Relaxed surfaces of Ga2MgGeN4 (Cmc21)

Miller indices refer to the conventional cell with roughly a = 6.5 Å, b = 11.0 Å, c = 5.2 Å. A slab's termination, or an adsorbate's site, needn't be the most stable one. Unless it was free, the lattice is the bulk crystal's, which may come from another functional.

A (110) slab (8 Ga, 4 Ge, 4 Mg and 16 N atoms), relaxed in r2SCAN:
32
Lattice="5.1863 0 0 0 6.3767 0 0 0 23.6074" pbc="T T F"
N 0.553 3.234 7.215
Mg 2.547 3.191 7.201
N 0.655 6.338 7.229
Ga 2.466 6.368 7.541
Ga 0.029 1.612 8.047
Ge 0.035 4.77 8.032
N 3.337 4.813 8.094
N 3.252 1.572 8.19
N 0.731 1.516 9.911
N 0.643 4.817 9.855
Ga 2.585 4.754 9.942
Ge 2.579 1.572 9.975
N 3.242 0.019 10.781
Ga 0.01 6.363 10.818
N 3.136 3.125 10.87
Mg 0.037 3.161 10.862
Mg 2.63 6.317 12.745
N 0.543 6.353 12.738
N 0.649 3.082 12.826
Ga 2.604 3.115 12.79
Ge 5.173 1.529 13.632
N 3.325 1.585 13.696
Ga 5.178 4.724 13.665
N 3.236 4.661 13.752
N 0.659 1.53 15.417
N 0.744 4.665 15.513
Ga 2.622 1.489 15.561
Ge 2.628 4.708 15.575
Ga 5.059 3.11 16.066
N 3.248 3.14 16.378
N 3.146 6.243 16.393
Mg 5.14 6.287 16.407

A (010) slab (8 Ga, 4 Ge, 4 Mg and 16 N atoms), relaxed in r2SCAN:
32
Lattice="5.1863 0 0 0 6.4633 0 0 0 23.4716" pbc="T T F"
N 3.272 1.521 7.199
N 3.272 4.942 7.199
Ga 5.06 1.594 7.436
Ga 5.06 4.869 7.436
N 0.78 0 7.905
Ge 2.659 0 7.953
Mg 2.62 3.232 7.969
N 0.571 3.232 8.15
Mg 0.03 0 9.921
N 3.114 0 9.866
N 3.314 3.232 9.961
Ge 5.164 3.232 9.993
Ga 2.6 1.638 10.788
N 0.641 1.712 10.818
N 0.641 4.751 10.818
Ga 2.6 4.825 10.788
Ga 0.007 1.638 12.684
N 3.235 1.712 12.654
Ga 0.007 4.825 12.684
N 3.235 4.751 12.654
N 0.721 3.232 13.51
Ge 2.571 3.232 13.479
N 0.521 0 13.605
Mg 2.623 0 13.551
N 3.164 3.232 15.322
Ge 0.066 0 15.519
Mg 0.027 3.232 15.502
N 3.373 0 15.567
Ga 2.467 1.594 16.035
Ga 2.467 4.869 16.035
N 0.678 1.521 16.273
N 0.678 4.942 16.273

A (100) slab (16 Ga, 8 Ge, 8 Mg and 32 N atoms), relaxed in r2SCAN:
64
Lattice="5.1863 0 0 0 10.9944 0 0 0 27.1778" pbc="T T F"
N 3.254 0.983 7.197
N 0.661 10.011 7.197
Ga 5.07 0.706 7.423
Ga 2.477 10.289 7.423
N 0.733 1.836 8.67
Ge 2.617 1.94 8.708
Ge 0.024 9.054 8.708
N 3.326 9.158 8.67
N 3.148 3.669 8.796
Mg 5.157 3.717 8.792
N 0.555 7.325 8.796
Mg 2.564 7.277 8.792
N 3.226 0.902 10.207
N 0.633 10.092 10.207
Ga 5.182 0.936 10.322
Ga 2.588 10.059 10.322
Ga 2.611 4.562 10.402
Ga 0.018 6.432 10.402
N 0.654 4.583 10.479
N 3.247 6.412 10.479
Mg 2.63 1.831 11.945
N 0.538 1.878 11.947
N 3.131 9.116 11.947
Mg 0.037 9.163 11.945
N 3.328 3.731 12.012
Ge 5.183 3.701 11.989
N 0.735 7.263 12.012
Ge 2.59 7.293 11.989
N 0.651 4.573 13.511
N 3.244 6.422 13.511
Ga 0.008 0.92 13.602
Ga 2.601 4.578 13.576
Ga 0.008 6.417 13.576
Ga 2.601 10.075 13.602
N 3.244 0.924 13.667
N 0.651 10.07 13.667
N 0.735 1.766 15.165
Ge 2.59 1.796 15.189
N 3.131 3.619 15.23
Mg 0.037 3.666 15.233
Mg 2.63 7.328 15.233
N 0.538 7.375 15.23
N 3.328 9.229 15.165
Ge 5.183 9.199 15.189
N 3.247 0.914 16.698
N 0.654 10.08 16.698
Ga 0.018 0.935 16.776
Ga 2.611 10.059 16.776
Ga 2.588 4.562 16.856
Ga 5.182 6.433 16.856
N 0.633 4.595 16.971
N 3.226 6.4 16.971
N 0.555 1.828 18.382
Mg 2.564 1.78 18.386
N 3.148 9.167 18.382
Mg 5.157 9.214 18.386
Ge 0.024 3.557 18.47
N 3.326 3.661 18.508
N 0.733 7.334 18.508
Ge 2.617 7.438 18.47
Ga 2.477 4.791 19.754
Ga 5.07 6.203 19.754
N 0.661 4.514 19.981
N 3.254 6.481 19.981

A (130) slab (16 Ga, 8 Ge, 8 Mg and 32 N atoms), relaxed in r2SCAN:
64
Lattice="5.1863 0 0 0 11.145 0 0 0 27.0737" pbc="T T F"
Mg 2.564 9.255 7.13
N 3.286 7.419 7.203
N 0.579 9.379 7.211
Ga 5.085 7.657 7.396
N 0.776 6.418 8.571
Ge 2.653 6.454 8.6
N 3.272 4.757 8.746
Ge 0.027 10.31 8.681
N 3.331 10.301 8.722
N 0.655 0.918 8.783
Ga 5.071 4.81 8.984
Ga 2.474 0.776 9.059
Ga 0.003 1.842 10.346
Mg 2.612 3.724 10.31
Mg 0.047 7.445 10.316
N 3.119 7.407 10.281
Ga 2.593 9.277 10.292
N 0.636 9.4 10.26
N 0.546 3.727 10.427
N 3.245 1.784 10.453
N 0.724 0.888 11.896
Ga 2.604 6.438 11.906
Ga 0.003 10.233 11.887
N 3.233 10.288 11.863
Ge 2.582 0.893 11.981
N 3.317 4.634 12.017
Ge 5.174 4.627 12.011
N 0.64 6.378 11.958
N 3.124 1.786 13.542
Ga 2.593 3.695 13.54
N 0.643 3.754 13.516
Ga 0 7.35 13.534
Mg 2.62 9.232 13.507
N 0.531 9.259 13.532
Mg 0.027 1.813 13.567
N 3.236 7.291 13.557
N 3.234 4.667 15.116
N 0.724 6.411 15.056
Ge 2.581 6.418 15.062
Ge 5.175 10.152 15.092
N 0.64 0.757 15.211
Ga 2.596 0.812 15.186
Ga 0.01 4.607 15.168
N 3.317 10.157 15.177
N 3.139 7.318 16.647
N 0.652 9.262 16.621
Ga 2.596 9.203 16.727
N 3.229 1.646 16.814
Ga 0 1.769 16.782
N 0.525 3.638 16.792
Mg 2.64 3.6 16.758
Mg 0.019 7.321 16.764
Ga 5.067 10.269 18.015
Ga 2.478 6.235 18.09
N 0.679 6.288 18.328
N 3.248 10.128 18.29
N 0.738 0.744 18.352
Ge 2.62 0.735 18.392
Ge 0.06 4.591 18.474
N 3.369 4.627 18.503
Ga 2.492 3.388 19.677
N 3.172 1.666 19.862
Mg 5.157 1.79 19.944
N 0.692 3.626 19.87
